Relaxed structures: R-3m SrSn2As2(0001) on R-3 BaSnF6(11-20)

6 cells of SrSn2As2(0001) on 3 of BaSnF6(11-20), with [10-10] along [0001]; the film is strained by −0.1% and −0.1% in the plane and +0.2% along its normal. The learned potential PET-MAD placed the film on the substrate, for up to three pairs of terminations. DFT then relaxed up to 6 Å on each side of the interface, with the rest of the substrate held and the rest of the film rigid, and the same atoms of each slab alone.

The interface (24 As, 15 Ba, 90 F, 39 Sn and 12 Sr atoms), relaxed in r2SCAN+rVV10:
180
Lattice="3.6585 6.3382 0 -10.9806 6.3382 0 0 0 50.4" pbc="T T F"
F 0.851 2.129 7.313
F -5.25 8.467 7.313
F -0.37 8.467 7.313
F -6.449 3.863 7.621
F -1.569 3.863 7.621
F -7.67 10.201 7.621
F -3.837 4.99 8.3
F 1.042 4.99 8.3
F -5.059 11.329 8.3
Sn -3.077 3.184 8.664
Sn 1.802 3.184 8.664
Sn -4.299 9.522 8.664
Ba -6.084 6.325 8.886
Ba -1.204 6.325 8.886
Ba -7.305 12.664 8.886
F -2.262 1.412 9.102
F -8.363 7.75 9.102
F -3.484 7.75 9.102
F -4.569 2.666 9.872
F 0.311 2.666 9.872
F -5.79 9.004 9.872
F -2.153 4.037 10.224
F -8.254 10.375 10.224
F -3.374 10.375 10.224
F -9.478 5.479 10.983
F -4.598 5.479 10.983
F 0.281 5.479 10.983
F -0.87 0.502 11.404
F -6.971 6.84 11.404
F -2.091 6.84 11.404
F -9.217 8.132 12.055
F -4.337 8.132 12.055
F 0.543 8.132 12.055
Ba -0.621 3.169 12.42
Ba -6.721 9.507 12.42
Ba -1.842 9.507 12.42
Sn -8.54 6.334 12.5
Sn -3.66 6.334 12.5
Sn 1.22 6.334 12.5
F -2.982 4.525 12.9
F 1.898 4.525 12.9
F -4.203 10.863 12.9
F -5.235 5.825 13.572
F -0.356 5.825 13.572
F -6.456 12.163 13.572
F -1.488 0.873 13.987
F -7.589 7.211 13.987
F -2.71 7.211 13.987
F 0.878 2.297 14.643
F -5.223 8.635 14.643
F -0.343 8.635 14.643
F -6.356 3.682 15.058
F -1.476 3.682 15.058
F -7.577 10.02 15.058
F -8.609 4.983 15.73
F -3.729 4.983 15.73
F 1.15 4.983 15.73
Ba 0 0 16.145
Sn -3.05 3.169 16.145
Sn 1.829 3.169 16.145
Ba -6.101 6.338 16.145
Ba -1.221 6.338 16.145
Sn -4.272 9.507 16.145
F -8.472 7.694 16.56
F -3.593 7.694 16.56
F 1.287 7.694 16.56
F 0.255 2.656 17.232
F -5.846 8.994 17.232
F -0.966 8.994 17.232
F -6.979 4.042 17.647
F -2.099 4.042 17.647
F -8.2 10.38 17.647
F -4.613 5.466 18.303
F 0.267 5.466 18.303
F -5.834 11.804 18.303
F -0.866 0.513 18.718
F -6.967 6.851 18.718
F -2.087 6.851 18.718
F -3.119 1.814 19.39
F -9.22 8.152 19.39
F -4.34 8.152 19.39
Ba -5.489 3.17 19.834
Ba -0.6 3.168 19.841
Sn -8.538 6.345 19.788
Sn -3.663 6.342 19.786
Sn 1.216 6.344 19.791
Ba -6.704 9.516 19.85
F -7.866 4.545 20.221
F -2.983 4.546 20.231
F 1.898 4.545 20.219
F -10.09 5.845 20.901
F -0.356 5.82 20.872
F -5.229 5.851 20.887
F -1.484 0.857 21.296
F -7.596 7.199 21.305
F -2.732 7.187 21.307
F -0.309 8.572 21.942
F 0.952 2.331 22.048
F -5.204 8.688 22.072
F -1.553 3.619 22.406
F -2.746 10.014 22.357
F -7.6 10.076 22.389
F -3.859 4.871 23.138
F 1.029 4.954 23.112
F -8.629 4.984 23.25
Ba 0.026 0.083 23.416
Ba -1.297 6.235 23.386
Ba -6.094 6.378 23.417
Sn -3.102 3.062 23.522
Sn -4.206 9.506 23.596
Sn -9.098 9.56 23.575
F 1.345 7.626 23.933
F -3.548 7.652 23.921
F -8.326 7.772 23.973
F -1.004 8.682 24.468
F 0.38 2.588 24.655
F -5.716 8.935 24.699
F -6.778 4.124 24.925
F -8.163 10.686 24.897
F -2.225 4.027 24.977
Sn -0.915 0.809 27.526
Sn -4.546 2.949 27.521
Sn -8.272 5.074 27.523
Sn -0.862 5.082 27.529
Sn -4.578 7.118 27.527
Sn -8.205 9.212 27.531
As 0.307 2.93 28.896
As -3.305 5.056 28.925
As -3.375 9.273 28.867
As -7.034 11.369 28.933
As -6.985 7.123 28.968
As 0.341 7.179 28.954
Sr -2.112 2.938 30.905
Sr -5.771 5.024 30.893
Sr 1.53 5.037 30.899
Sr -9.447 7.151 30.89
Sr -2.121 7.171 30.888
Sr -5.785 9.267 30.896
As -0.901 0.815 32.87
As -4.561 2.927 32.87
As -8.221 5.04 32.87
As -0.902 5.04 32.87
As -4.562 7.153 32.87
As -8.222 9.265 32.87
Sn 0.319 2.921 34.229
Sn -3.341 5.034 34.229
Sn -7.002 7.147 34.229
Sn 0.318 7.147 34.229
Sn -3.342 9.26 34.229
Sn -7.002 11.373 34.229
Sn -2.119 2.925 36.476
Sn -5.779 5.037 36.476
Sn 1.54 5.037 36.476
Sn -9.439 7.15 36.476
Sn -2.12 7.15 36.476
Sn -5.78 9.263 36.476
As -0.898 0.811 37.836
As -4.559 2.924 37.836
As -8.219 5.037 37.836
As -0.899 5.037 37.836
As -4.56 7.15 37.836
As -8.22 9.262 37.836
Sr 0.32 2.926 39.812
Sr -3.34 5.038 39.812
Sr -7 7.151 39.812
Sr 0.319 7.151 39.812
Sr -3.341 9.264 39.812
Sr -7.001 11.377 39.812
As -2.121 2.925 41.742
As -5.781 5.038 41.742
As 1.538 5.038 41.742
As -9.441 7.151 41.742
As -2.122 7.151 41.742
As -5.782 9.263 41.742
Sn -0.9 0.811 43.13
Sn -4.561 2.924 43.13
Sn -8.221 5.036 43.13
Sn -0.901 5.036 43.13
Sn -4.561 7.149 43.13
Sn -8.222 9.262 43.13

The strained slab of R-3m SrSn2As2(0001) alone (24 As, 24 Sn and 12 Sr atoms), relaxed in r2SCAN+rVV10:
60
Lattice="3.6585 6.3382 0 -10.9806 6.3382 0 0 0 28.8" pbc="T T F"
Sn -0.901 0.807 6.578
Sn -4.561 2.92 6.578
Sn -8.221 5.032 6.578
Sn -0.902 5.032 6.578
Sn -4.562 7.145 6.578
Sn -8.222 9.258 6.578
As 0.32 2.922 7.972
As -3.34 5.035 7.972
As -7 7.148 7.972
As 0.32 7.148 7.972
As -3.341 9.261 7.972
As -7.001 11.373 7.972
Sr -2.12 2.922 9.935
Sr -5.78 5.034 9.935
Sr 1.54 5.034 9.935
Sr -9.44 7.147 9.935
Sr -2.121 7.147 9.935
Sr -5.781 9.26 9.935
As -0.9 0.807 11.915
As -4.56 2.92 11.915
As -8.221 5.033 11.915
As -0.901 5.033 11.915
As -4.561 7.145 11.915
As -8.222 9.258 11.915
Sn 0.319 2.914 13.274
Sn -3.341 5.027 13.274
Sn -7.001 7.14 13.274
Sn 0.319 7.14 13.274
Sn -3.342 9.252 13.274
Sn -7.002 11.365 13.274
Sn -2.118 2.917 15.521
Sn -5.779 5.03 15.521
Sn 1.541 5.03 15.521
Sn -9.439 7.143 15.521
Sn -2.119 7.143 15.521
Sn -5.78 9.256 15.521
As -0.898 0.804 16.882
As -4.558 2.917 16.882
As -8.218 5.03 16.882
As -0.899 5.03 16.882
As -4.559 7.142 16.882
As -8.219 9.255 16.882
Sr 0.321 2.918 18.858
Sr -3.339 5.031 18.858
Sr -7 7.144 18.858
Sr 0.32 7.144 18.858
Sr -3.34 9.257 18.858
Sr -7 11.369 18.858
As -2.121 2.918 20.787
As -5.781 5.03 20.787
As 1.539 5.03 20.787
As -9.441 7.143 20.787
As -2.121 7.143 20.787
As -5.782 9.256 20.787
Sn -0.9 0.804 22.176
Sn -4.56 2.916 22.176
Sn -8.22 5.029 22.176
Sn -0.901 5.029 22.176
Sn -4.561 7.142 22.176
Sn -8.221 9.255 22.176
